Relaxed structures: Sb3Y on amorphous HfO2

The learned potential PET-MAD made the oxide and the electrode by melting and quenching. DFT then relaxed the atoms toward forces of 0.1 eV/Å.

A periodic stack of oxide and electrode (Hf42O84Sb30Y10), relaxed in r2SCAN:
166
Lattice="10.5 0 0 0 10.5 0 0 0 27.117" pbc="T T T"
O 8.769 3.205 0.227
Hf 3.768 5.83 0.207
Hf 5.296 0.26 0.424
O 1.127 2.289 0.901
O 6.827 9.308 0.921
Hf 6.75 7.171 1.034
O 0.039 7.922 1.178
O 8.868 0.856 1.562
O 0.479 4.763 1.615
O 5.374 5.807 1.604
O 3.255 4.342 1.666
O 2.943 6.961 1.701
O 4.445 9.599 1.863
O 1.703 10.013 1.874
Hf 10.234 9.8 1.99
O 5.887 1.247 2.187
O 8.412 6.622 2.191
Hf 10.376 6.403 2.529
Hf 1.777 3.335 2.578
Hf 2.944 8.755 2.855
O 6.378 7.777 2.972
Hf 6.613 9.761 3.011
Hf 8.816 2.012 3.24
Hf 4.114 5.485 3.181
O 8.72 9.039 3.233
O 2.755 1.815 3.543
O 1.056 7.705 3.631
O 0.068 3.055 3.724
O 10.289 0.484 3.771
Hf 4.764 1.81 3.764
O 5.131 3.836 3.816
O 7.819 3.493 4.125
O 2.363 4.744 4.09
O 4.042 7.311 4.115
O 7.673 0.732 4.18
O 9.481 5.768 4.251
Hf 7.933 7.204 4.256
O 5.067 10.375 4.316
O 2.29 9.697 4.68
Hf 1.27 1.089 5.154
O 6.488 6.101 5.204
O 7.091 8.961 5.168
Hf 8.994 10.024 5.348
Hf 9.562 4.044 5.376
O 9.546 8.059 5.523
Hf 6.24 4.023 5.617
Hf 1.127 8.237 5.582
O 5.58 2.011 5.668
O 9.832 1.965 5.91
Hf 4.564 7.091 6.037
O 2.2 2.569 6.104
Hf 2.347 4.542 6.186
O 4.401 4.983 6.182
Hf 5.929 10.387 6.196
O 2.532 6.932 6.284
O 0.411 10.084 6.27
O 0.452 4.909 6.405
O 8.013 3.87 6.669
O 4.757 8.913 6.717
O 7.844 0.212 6.903
Y 8.567 2.022 7.822
Sb 6.365 6.86 8.802
Sb 5.647 3.717 9.03
Sb 5.15 0.523 9.241
Sb 2.127 5.028 9.278
Sb 0.962 1.365 9.475
Sb 10.034 4.025 9.828
Sb 1.362 7.767 9.92
Sb 8.854 7.568 10.227
Sb 4.672 8.232 10.551
Sb 7.301 1.619 10.758
Y 3.453 2.735 10.988
Y 6.92 5.196 11.511
Sb 0.508 2.229 12.117
Y 0.943 5.512 12.264
Sb 8.893 10.01 12.767
Sb 4.033 5.151 12.857
Sb 6.757 8.066 12.881
Sb 3.104 0.615 13.235
Y 6.644 1.583 13.783
Sb 8.694 4.05 13.764
Sb 5.028 9.502 14.675
Sb 3.991 2.979 14.802
Sb 1.082 7.488 14.755
Sb 7.084 5.749 15.341
Sb 1.102 3.367 15.447
Sb 8.877 0.352 15.628
Y 3.928 6.747 15.675
Y 1.547 10.283 16.103
Y 9.186 7.59 16.613
Sb 1.2 5.675 17.157
Sb 6.915 9.55 17.374
Sb 3.644 1.221 17.926
Sb 4.688 4.825 17.948
Sb 7.787 4.827 17.978
Sb 0.933 2.251 18.231
Sb 3.332 8.78 18.269
Y 7.858 1.725 18.58
Sb 0.449 8.934 18.775
Y 6.136 7.247 19.366
O 6.104 1.897 20.06
O 8.42 0.515 20.342
Hf 4.401 3.052 20.273
O 0.165 5.245 20.781
O 6.207 9.04 20.759
O 3.05 4.607 20.913
Hf 1.265 3.657 21.105
O 7.621 6.74 21.074
O 5.035 6.822 21.194
Hf 10.189 0.136 21.265
Hf 6.608 0.384 21.3
O 3 2.116 21.41
O 10.457 2.134 21.548
O 5.433 4.074 21.833
O 1.639 10.167 21.788
Hf 9.319 6.101 21.882
O 9.93 8.622 22.088
Hf 4.019 5.638 22.366
Hf 6.432 7.804 22.401
O 8.731 4.24 22.549
O 5.061 0.598 22.718
O 7.4 1.722 22.673
Hf 3.098 0.646 22.846
Hf 1.412 8.359 22.776
O 2.299 6.552 22.853
Hf 6.882 3.586 23.076
O 1.096 3.722 23.15
O 7.186 9.647 23.103
O 9.77 0.469 23.288
O 3.148 9.177 23.533
Hf 9.884 2.558 23.619
O 10.436 6.417 23.589
O 8.049 7.217 23.597
O 5.024 7.192 23.755
O 3.508 4.53 24.05
Hf 9.06 9.089 24.05
Hf 6.57 0.766 24.468
O 5.58 2.645 24.517
Hf 1.501 5.311 24.457
O 0.63 8.9 24.482
O 2.63 1.449 24.634
O 7.139 4.855 24.612
O 8.129 2.43 24.866
O 9.991 4.265 24.981
Hf 8.845 6.077 25.178
Hf 4.072 8.337 25.21
Hf 3.793 3.054 25.433
O 8.146 10.333 25.372
O 5.237 10.025 25.521
O 0.142 1.915 25.664
O 2.605 6.858 25.719
O 9.225 7.967 25.787
O 2.162 4.139 26.158
Hf 6.981 3.754 26.293
O 0.285 6.026 26.272
O 2.491 9.379 26.338
Hf 0.758 8.072 26.409
Hf 1.782 0.773 26.619
Hf 8.896 1.183 26.65
O 5 4.203 26.61
O 6.7 1.557 26.671
O 5.08 7.318 26.696
Hf 0.195 3.855 26.91
O 7.679 5.707 26.857
O 3.691 1.499 27.004
O 10.463 10.198 27.005

A periodic stack of oxide and electrode (Hf42O84Sb30Y10), relaxed in r2SCAN:
166
Lattice="10.5 0 0 0 10.5 0 0 0 27.0425" pbc="T T T"
O 4.797 1.051 0.109
O 7.028 8.593 0.071
Hf 7.702 0.045 0.246
O 9.6 7.699 0.206
Hf 2.842 7.186 0.603
O 7.338 1.947 0.709
O 1.266 5.627 0.742
O 9.559 10.072 1.131
O 4.155 3.103 1.313
O 3.843 8.936 1.447
O 9.78 3.193 1.569
Hf 5.702 8.137 1.637
O 2.616 0.688 1.73
O 6.342 3.988 1.745
O 7.037 6.558 1.719
Hf 0.305 1.257 1.798
O 4.263 6.368 1.791
O 6.386 10.167 1.949
O 1.593 7.945 2.047
Hf 4.59 1.258 2.131
Hf 10.076 8.212 2.24
Hf 0.406 4.7 2.407
Hf 7.847 2.918 2.524
O 9.605 6.235 2.517
Hf 4.507 4.599 2.653
O 2.401 4.817 3.045
Hf 2.571 9.442 3.039
O 8.309 8.47 3.13
O 8.967 1.212 3.156
O 0.721 10.302 3.261
O 0.918 2.534 3.371
O 6.393 1.695 3.565
Hf 7.555 6.484 3.738
O 5.93 8.031 3.717
O 4.185 10.479 3.727
O 3.942 2.658 3.842
O 8.344 4.439 3.819
Hf 7.566 10.26 3.789
O 5.758 5.238 4.119
O 0.348 7.851 4.28
O 3.159 8.088 4.553
Hf 2.237 3.405 4.698
O 0.496 4.88 4.716
Hf 10.497 0.984 4.982
Hf 1.803 6.572 5.035
Hf 4.998 1.284 5.233
O 9.036 10.02 5.169
O 6.346 10.198 5.372
O 8.494 6.993 5.547
Hf 4.928 8.649 5.461
O 3.188 5.051 5.58
O 9.404 2.459 5.743
O 1.777 1.839 5.793
Hf 9.118 4.348 5.757
Hf 5.232 4.825 6.136
Hf 10.048 8.433 6.083
O 5.55 6.953 6.238
O 5.009 2.863 6.333
O 0.729 10.079 6.297
O 3.97 10.378 6.285
O 7.269 4.76 6.399
O 1.089 7.212 6.649
Y 2.337 0.454 7.561
Y 7.323 6.775 7.639
Sb 10.281 5.11 8.385
Sb 2.137 3.432 8.877
Sb 4.704 4.996 9.165
Sb 4.996 8.389 9.186
Sb 8.954 8.914 9.217
Sb 7.748 4.285 9.504
Sb 1.639 8.549 9.499
Sb 4.592 0.775 9.835
Y 0.014 6.42 11.15
Sb 0.747 3.239 11.402
Y 5.863 3.08 11.455
Y 10.148 0.268 11.56
Y 6.892 8.604 11.714
Sb 2.658 10.156 11.73
Sb 7.706 5.536 12.125
Sb 3.378 7.326 12.473
Sb 3.227 2.79 12.701
Sb 7.441 1.122 13.052
Sb 9.702 8.405 13.405
Sb 1.131 6.387 14.108
Sb 4.445 4.823 14.211
Y 9 3.5 14.271
Sb 5.143 8.978 14.493
Sb 0.824 1.538 14.762
Y 2.009 9.171 15.138
Y 4.921 1.638 15.18
Y 8.605 10.267 15.457
Sb 7.57 5.699 16.264
Sb 0.487 4.572 16.752
Sb 4.484 7.081 16.861
Sb 3.607 4.1 16.993
Sb 7.035 3.042 17.141
Sb 6.238 9.684 17.244
Sb 9.955 1.936 17.363
Sb 3.649 0.515 17.758
Sb 10.214 8.91 17.765
Sb 9.374 6.206 18.414
Sb 2.502 8.463 18.458
O 2.082 2.623 20.305
O 7.123 10.273 20.341
O 9.091 2.733 20.439
Hf 3.823 1.761 20.648
O 5.765 2.413 20.682
O 4.988 7.929 20.837
O 5.147 4.991 21.026
Hf 7.593 1.506 21.102
O 0.715 0.323 21.171
O 2.37 6.199 21.171
Hf 0.461 2.287 21.28
Hf 8.636 4.735 21.271
O 3.989 0.01 21.36
O 0.081 4.656 21.371
O 7.64 6.431 21.391
Hf 5.709 9.59 21.521
Hf 4.162 6.486 21.808
O 9.88 7.821 21.95
Hf 0.816 6.302 22.309
Hf 5.51 3.73 22.405
O 7.594 3.381 22.458
O 9.1 0.805 22.587
O 3.834 2.571 22.563
Hf 0.113 9.625 22.578
O 6.465 0.862 22.724
O 1.799 8.286 22.761
Hf 8.151 7.372 23.056
O 1.088 2.45 23.196
O 6.528 8.692 23.172
O 9.082 5.526 23.321
O 3.967 4.937 23.383
O 6.33 5.176 23.717
O 1.464 5.197 23.826
O 4.359 7.404 23.87
Hf 2.713 3.444 24.09
O 9.126 8.974 24.131
Hf 7.791 1.142 24.2
O 0.951 10.2 24.432
O 9.179 2.717 24.6
Hf 7.965 4.324 24.633
Hf 2.542 8.21 24.577
O 0.536 7.406 24.913
O 6.652 2.675 25.021
O 7.26 7.117 25.049
O 2.69 1.651 25.142
Hf 0.411 1.762 25.062
Hf 4.912 5.721 25.112
Hf 5.817 8.715 25.114
O 3.959 9.613 25.187
O 6.711 10.467 25.482
O 1.133 3.557 25.678
O 4.199 3.929 25.702
O 9.166 0.463 25.776
Hf 0.723 5.497 25.769
O 2.756 6.405 25.76
Hf 10.28 9.11 25.817
O 9.197 5.252 26.068
O 6.603 4.937 26.312
Hf 2.969 0.35 26.542
O 1.892 8.905 26.548
O 4.949 7.351 26.571
O 0.941 1.035 26.945
Hf 5.696 3.108 26.874
Hf 7.884 6.599 26.909

A periodic stack of oxide and electrode (Hf42O84Sb30Y10), relaxed in r2SCAN:
166
Lattice="10.5 0 0 0 10.5 0 0 0 26.5448" pbc="T T T"
O 1.099 0.776 0.185
Hf 2.903 10.321 0.163
O 6.028 1.037 0.276
Hf 0.956 4.761 0.424
Hf 6.445 9.594 0.81
O 9.595 5.939 0.908
O 7.967 2.581 1.19
O 6.949 5.433 1.172
O 10.243 3.512 1.322
Hf 10.051 1.449 1.399
O 1.799 6.473 1.366
O 7.585 7.94 1.382
O 4.705 3.086 1.483
O 4.403 6.438 1.517
Hf 0.514 8.293 1.54
O 3.727 0.705 1.79
O 2.277 9.176 1.923
O 2.347 4.067 1.955
O 9.897 9.906 2.016
Hf 8.573 4.456 2.141
Hf 6.204 1.935 2.229
O 7.233 0.147 2.413
O 5.325 8.821 2.372
Hf 6.175 6.919 2.474
O 1.175 1.7 2.595
Hf 3.107 2.386 2.989
Hf 3.105 5.645 3.033
O 0.099 7.572 3.26
O 7.045 3.379 3.412
Hf 3.757 9.753 3.392
O 9.374 1.543 3.49
O 7.414 5.856 3.692
O 5.029 1.251 3.802
Hf 8.612 10.033 3.785
O 9.57 4.258 3.869
O 4.873 6.386 4.045
O 4.084 3.969 4.075
O 2.947 7.971 4.126
O 2.566 0.566 4.292
O 7.866 8.331 4.324
O 1.693 5.759 4.441
Hf 0.681 1.29 4.55
O 1.854 3.033 4.767
O 0.052 9.802 4.897
Hf 8.245 2.728 5.021
Hf 1.029 7.858 4.959
O 7.593 0.735 5.139
Hf 5.95 4.759 5.116
O 4.822 9.405 5.299
Hf 8.172 6.702 5.383
Hf 0.383 4.546 5.455
Hf 5.512 0.894 5.771
O 6.226 2.847 5.828
Hf 4.344 7.473 5.788
O 10.086 2.554 5.85
O 7.957 4.658 5.867
O 10.176 6.593 5.928
O 6.346 6.791 6.111
Hf 3.232 3.606 6.295
O 4.359 5.278 6.333
O 3.885 1.709 6.469
O 2.411 7.67 6.599
O 1.6 4.427 7.005
Sb 7.022 10.339 8.49
Y 1.728 7.487 8.58
Sb 4.191 3.107 9.093
Sb 4.998 8.419 9.184
Sb 9.621 9.403 9.471
Sb 10.099 1.935 9.577
Sb 10.339 5.435 9.913
Sb 2.583 10.111 9.953
Sb 3.612 5.58 10.285
Sb 7.348 5.97 10.259
Sb 7.589 2.894 10.659
Y 5.28 0.904 10.765
Y 2.06 2.766 11.232
Y 8.976 0.126 12.325
Y 4.442 7.807 12.407
Sb 0.363 6.275 12.569
Sb 7.557 7.57 12.658
Sb 1.419 9.146 12.667
Sb 2.889 5.189 13.025
Sb 4.467 2.385 13.48
Sb 5.996 10.331 13.484
Sb 7.966 3.091 13.573
Sb 0.313 2.54 13.729
Sb 5.915 5.912 14.819
Y 3.106 0.056 15.044
Y 8.967 5.706 14.982
Sb 10.207 10.049 15.203
Sb 1.314 6.819 15.895
Y 6.447 1.879 15.988
Sb 4.572 8.077 16.131
Sb 1.272 2.179 16.412
Sb 9.525 7.962 17.203
Sb 4.962 4.286 17.273
Sb 9.32 1.323 17.637
Sb 8.506 4.126 17.619
Sb 6.544 9.727 17.596
Sb 2.015 4.701 17.686
Y 6.704 6.657 17.9
Sb 4.013 0.494 18.092
Y 2.286 8.249 18.565
O 3.79 7.653 20.046
O 1.198 9.889 19.96
O 6.622 6.356 20.123
O 1.075 6.918 20.08
O 4.176 3.911 20.302
O 6.954 2.626 20.395
O 1.244 2.944 20.399
Hf 4.93 2.18 20.469
O 9.561 4.961 20.621
Hf 7.664 4.621 20.832
Hf 0.986 4.872 20.802
O 8.902 8.55 20.823
O 6.029 9.618 20.906
Hf 4.43 5.846 20.988
Hf 1.101 1.186 21.134
Hf 0.346 8.418 21.064
O 3.416 0.847 21.332
Hf 7.139 8.02 21.394
Hf 4.11 9.26 21.373
O 9.651 1.083 21.639
O 2.756 5.478 22.014
Hf 7.733 1.605 22.076
O 5.823 4.844 22.077
O 2.122 9.025 22.223
O 5.055 7.479 22.266
O 5.527 1.788 22.402
O 8.032 6.081 22.546
O 8.029 3.433 22.656
O 0.537 4.669 22.868
O 0.144 7.586 22.918
O 1.707 1.766 23.015
O 7.201 8.672 23.263
O 4.578 9.864 23.362
Hf 3.744 1.307 23.457
Hf 6.772 4.767 23.82
Hf 9.765 5.984 23.785
O 3.796 3.427 23.936
O 7.697 0.836 23.959
Hf 2.308 4.814 23.987
Hf 1.507 8.616 24.116
Hf 5.298 8.179 24.245
O 10.396 10.05 24.232
O 3.271 7.315 24.423
Hf 8.494 9.464 24.627
O 2.379 10.404 24.605
Hf 0.774 1.436 24.845
O 6.031 6.266 24.925
O 8.447 5.053 25.025
O 0.93 5.949 25.133
O 9.248 7.608 25.143
O 6.247 3.318 25.229
O 1.405 3.391 25.38
O 3.74 1.519 25.633
O 6.821 8.525 25.637
O 9.592 2.031 25.712
Hf 7.616 1.822 25.783
Hf 4.395 3.326 26.045
O 3.277 5.073 25.958
O 1.649 8.484 26.205
Hf 7.834 6.637 26.306
O 4.413 8.863 26.28
O 8.281 10.416 26.402
Hf 3.229 7.066 26.523

A periodic stack of oxide and electrode (Hf42O84Sb30Y10), relaxed in r2SCAN:
166
Lattice="10.5 0 0 0 10.5 0 0 0 26.9414" pbc="T T T"
O 4.76 0.201 0.148
O 9.045 8.168 0.07
Hf 3.211 6.893 0.244
Hf 3.156 1.766 0.306
Hf 7.356 6.973 0.558
O 1.217 1.214 0.653
O 8.832 2.71 0.965
O 9.131 5.855 1.029
O 7.236 10.015 1.04
O 1.454 6.246 1.237
O 3.189 8.667 1.338
O 5.501 7.509 1.418
O 5.581 2.645 1.468
O 6.763 5.134 1.629
O 3.883 5.458 1.555
O 0.676 9.289 1.65
Hf 5.117 9.573 1.735
Hf 7.379 1.494 1.8
O 2.875 3.18 1.852
Hf 9.188 9.239 1.96
O 3.453 0.684 2.282
Hf 8.848 4.329 2.257
O 7.856 7.76 2.461
Hf 2.068 5.003 2.694
O 0.261 3.764 2.845
O 8.795 0.442 2.936
Hf 5.298 5.837 2.935
O 5.927 0.636 3.018
Hf 2.217 9.69 2.972
Hf 4.327 2.445 3.15
O 7.686 2.889 3.308
O 4.412 9.229 3.684
O 1.193 0.617 3.941
O 5.44 4.088 3.899
O 9.737 8.611 3.926
O 8.575 5.425 3.967
O 3.442 6.047 4.022
O 2.671 3.557 4.318
Hf 0.853 2.503 4.367
O 0.898 5.87 4.398
Hf 7.91 7.464 4.429
O 5.914 6.991 4.502
O 2.165 8.493 4.675
O 7.39 9.331 4.909
Hf 9.044 0.181 5.013
Hf 5.69 10.485 5.045
O 4.907 1.861 5.053
O 9.591 2.102 5.078
Hf 6.827 3.014 5.114
Hf 4.094 7.819 5.241
Hf 0.396 7.979 5.566
O 7.288 1.147 5.698
Hf 9.57 5.01 5.719
Hf 2.34 5.168 5.8
O 0.709 3.864 6.03
O 9.112 6.943 5.991
O 7.883 4.17 6.271
O 4.752 9.306 6.308
O 10.204 9.656 6.28
O 3.578 6.581 6.729
O 1.092 6.555 6.899
Sb 2.058 0.846 7.713
Sb 3.702 3.171 7.704
Sb 9.829 1.429 8.547
Y 2.452 7.121 8.618
Sb 7.19 8.182 8.567
Sb 6.52 3.871 9.827
Sb 10.001 3.975 9.928
Sb 9.738 7.555 9.881
Sb 2.51 4.433 10.009
Sb 5.502 6.627 10.184
Sb 2.642 9.936 10.208
Sb 6.309 10.3 10.228
Y 4.216 2.022 10.795
Sb 9.845 10.291 10.811
Sb 1.52 6.81 12.288
Y 8.532 6.079 12.393
Sb 6.853 3.5 12.681
Sb 9.877 3.214 12.824
Y 4.332 5.728 12.971
Y 7.392 0.302 13.059
Y 1.176 0.48 13.337
Sb 2.86 3.103 13.396
Sb 4.29 0.59 13.795
Sb 6.108 8.097 14.007
Sb 9.468 8.414 14.314
Sb 2.16 8.311 14.648
Y 0.673 5.376 15.009
Y 5.728 2.878 15.478
Sb 8.185 4.826 15.847
Sb 3.806 5.112 16.068
Sb 7.761 0.558 16.252
Sb 0.485 1.568 16.353
Sb 7.626 7.754 16.475
Y 4.782 9.645 16.556
Sb 1.25 7.596 17.405
Sb 1.575 3.876 17.541
Sb 2.044 10.4 17.984
Sb 3.951 7.006 18.146
Sb 5.856 1.518 18.183
Y 8.697 3 18.36
O 9.052 1.183 19.626
O 8.147 4.167 20.012
O 0.172 8.539 20.086
Hf 0.061 10.428 20.353
Hf 7.38 0.916 20.808
O 1.528 5.797 20.925
O 3.084 3.915 21.084
O 5.601 5.453 21.086
Hf 3.735 5.966 21.108
O 3.728 7.967 21.101
O 6.363 9.673 21.189
O 5.975 2.248 21.345
Hf 0.011 7.009 21.347
O 8.418 7.182 21.264
O 3.352 0.655 21.511
O 8.894 10.057 21.548
Hf 7.54 5.215 21.55
O 10.346 2.364 21.944
Hf 1.086 3.916 21.876
Hf 4.441 9.523 21.922
Hf 4.152 2.497 21.955
O 9.766 5.125 22.122
O 0.847 0.06 22.206
Hf 7.569 8.557 22.515
O 7.706 1.312 22.819
O 0.746 7.703 22.975
Hf 9.65 0.876 23.204
O 2.403 2.587 23.217
O 6.943 6.706 23.221
O 7.633 4.038 23.257
O 3.644 6.192 23.317
O 5.652 8.813 23.531
O 3.096 9.236 23.529
Hf 2.262 0.609 23.58
O 4.806 3.571 23.59
O 4.57 0.918 23.69
O 1.087 4.561 23.735
Hf 6.474 2.414 24.038
O 8.652 9.445 24.024
Hf 9.478 4.545 24.141
Hf 2.253 7.443 24.164
O 9.424 2.421 24.633
O 0.523 0.459 24.736
Hf 5.603 6.81 24.675
Hf 2.985 4.122 24.792
O 9.491 6.384 24.832
O 6.616 0.533 25.214
Hf 4.779 9.983 25.155
O 3.982 7.982 25.546
O 2.036 5.887 25.643
O 2.786 0.205 25.667
O 6.944 3.124 25.808
O 1.831 2.908 25.947
O 4.416 5.451 25.855
O 6.522 8.302 25.938
Hf 7.963 9.739 25.867
O 6.818 5.773 25.996
O 1.268 8.106 25.965
O 4.25 2.966 26.075
O 10.203 4.366 26.173
Hf 10.352 2.397 26.425
Hf 0 6.376 26.515
Hf 0.951 10 26.562
O 9.505 0.229 26.807
Hf 5.729 4.143 26.87

A periodic stack of oxide and electrode (Hf42O84Sb30Y10), relaxed in r2SCAN:
166
Lattice="10.5 0 0 0 10.5 0 0 0 26.6194" pbc="T T T"
Hf 6.112 3.799 0.074
Hf 1.053 1.296 0.251
Hf 2.309 4.46 0.29
O 7.87 5.146 0.567
Hf 7.85 0.955 0.719
Hf 10.406 8.447 0.679
O 9.703 1.825 0.961
O 6.001 1.943 1.056
O 0.117 4.727 1.141
O 1.327 9.974 1.122
O 9.062 9.77 1.34
O 1.522 7.569 1.622
O 6.86 7.2 1.82
O 1.567 2.433 1.937
O 4.039 9.405 1.851
O 6.75 10.048 1.931
O 5.701 4.538 1.968
O 2.525 5.256 2.036
O 9.606 7.293 2.17
O 7.933 3.181 2.309
Hf 9.934 3.15 2.594
Hf 7.499 5.361 2.691
Hf 0.843 6.002 2.811
Hf 8.078 8.573 2.823
Hf 2.295 9.037 2.828
O 4.154 1.331 2.943
Hf 5.729 2.788 2.997
Hf 5.358 10.227 3.331
O 9.458 4.984 3.526
O 1.552 0.224 3.696
Hf 2.461 2.221 3.725
O 1.254 3.981 4.025
O 6.568 1.321 4.136
O 9.557 1.938 4.106
O 7.861 6.776 4.194
O 1.449 7.606 4.167
O 4.14 3.359 4.284
O 3.873 9.113 4.333
O 9.212 9.471 4.303
O 6.846 4.135 4.419
O 6.587 8.967 4.413
O 5.04 6.164 4.914
Hf 0.042 0.414 5.063
Hf 7.815 2.391 5.516
O 1.46 1.974 5.59
Hf 8.841 5.74 5.592
Hf 4.793 7.91 5.631
Hf 5.057 4.353 5.769
O 0.401 5.79 5.817
Hf 8.002 9.175 6.031
O 9.322 3.744 6.14
Hf 1.108 3.915 6.09
O 8.602 0.605 6.229
Hf 1.067 7.728 6.183
O 9.285 7.62 6.303
O 0.71 9.618 6.387
O 6.222 2.869 6.527
O 3.06 4.515 6.593
O 3.075 7.509 6.676
O 6.041 9.039 6.83
Sb 6.553 5.893 8.046
Y 3.411 5.936 8.299
Sb 4.149 1.618 8.742
Y 5.735 8.896 8.945
Sb 8.735 9.162 9.201
Sb 0.189 0.897 9.299
Sb 7.144 1.323 9.264
Sb 0.613 7.008 9.291
Sb 0.959 4.043 9.352
Sb 2.673 9.858 9.569
Sb 3.627 3.638 10.685
Y 6.583 4.947 11.159
Sb 4.814 7.412 11.462
Sb 9.451 6.264 11.74
Y 1.811 8.15 12.032
Sb 10.026 1.563 12.106
Sb 7.146 1.661 12.114
Y 7.739 8.813 12.3
Y 1.173 4.158 12.603
Sb 3.759 0.219 12.879
Sb 10.22 9.794 13.878
Sb 5.226 4.638 14.198
Sb 7.44 6.486 14.3
Sb 2.88 6.303 14.448
Sb 2.834 2.228 14.631
Sb 5.815 9.855 14.733
Sb 9.764 4.966 14.981
Y 2.416 9.408 15.423
Sb 7.475 1.622 15.513
Y 0.051 1.998 15.706
Sb 0.045 7.482 16.423
Sb 6.013 3.655 16.822
Sb 2.506 6.298 17.352
Sb 7.646 8.385 17.4
Sb 4.849 9.506 17.425
Sb 0.957 10.41 17.851
Y 3.611 1.841 17.983
Sb 8.537 0.498 18.085
Sb 1.33 3.755 18.059
Y 8.932 5.201 18.211
O 7.099 5.556 19.276
O 10.384 6.128 19.704
O 3.169 1.622 20.143
O 8.908 3.86 20.131
O 6.376 1.972 20.222
Hf 6.88 7.288 20.295
O 4.938 7.242 20.391
Hf 6.829 3.936 20.654
O 2.014 8.352 20.739
Hf 1.901 10.444 20.701
O 4.81 4.05 20.831
Hf 0.171 4.428 20.844
O 6.771 9.517 20.845
O 10.378 9.826 20.797
Hf 0.127 7.636 21.012
O 3.904 9.866 20.987
O 8.671 7.884 21.089
Hf 5.503 0.622 21.307
Hf 3.235 3.18 21.507
O 0.909 2.63 21.586
O 2.179 4.958 21.6
Hf 3.791 7.972 21.709
O 6.915 5.867 21.801
Hf 8.564 9.841 21.853
O 0.028 5.951 22.383
O 4.378 1.838 22.634
O 7.261 3.474 22.607
O 1.787 0.271 22.715
O 6.816 0.494 22.903
O 9.302 1.025 22.863
O 0.097 8.453 22.957
O 4.408 5.815 23.298
O 4.756 8.783 23.312
O 2.493 7.434 23.37
Hf 0.537 1.888 23.456
O 8.216 8.809 23.538
Hf 6.389 5.229 23.588
Hf 1.894 5.458 23.579
O 2.493 3.318 23.673
Hf 7.8 2.075 23.997
Hf 1.514 9.268 24.149
O 9.595 3.115 24.161
Hf 9.506 7.197 24.231
O 6.407 7.257 24.338
Hf 6.457 9.426 24.348
O 5.84 3.259 24.614
Hf 4.084 2.228 24.672
O 8.183 5.509 24.666
Hf 4.263 7.165 24.821
O 0.245 5.572 24.889
O 0.592 0.449 25.019
O 5.119 0.492 25.05
O 0.474 8.125 25.387
O 7.683 0.333 25.473
O 2.784 5.813 25.493
O 3.045 8.827 25.484
O 0.975 3.149 25.92
Hf 9.537 4.271 25.906
O 5.502 5.626 25.861
O 7.894 2.852 25.991
O 2.957 1.129 26.093
O 8.725 7.753 26.064
O 5.571 8.577 26.136
O 3.992 3.456 26.437
Hf 6.997 6.891 26.445
Hf 4.121 10.04 26.56
